Relaxed surfaces of ReAl2Si2Mo (P4mm)

Miller indices refer to the conventional cell with roughly a = 3.2 Å, c = 8.2 Å. A slab's termination, or an adsorbate's site, needn't be the most stable one. Unless it was free, the lattice is the bulk crystal's, which may come from another functional.

A (001) slab (4 Al, 2 Mo, 2 Re and 4 Si atoms), relaxed in r2SCAN with the first 4 atoms held:
12
Lattice="3.1797 0 0 0 3.1797 0 0 0 29.5794" pbc="T T F"
Re 0 0 12.602
Al 1.59 1.59 14.057
Al 0 0 15.522
Mo 1.59 1.59 17.027
Al 0 0 7.455
Mo 1.59 1.59 8.822
Si 0 0 10.065
Si 1.59 1.59 11.418
Si 0 0 18.225
Si 1.59 1.59 19.574
Re 0 0 20.807
Al 1.59 1.59 22.156
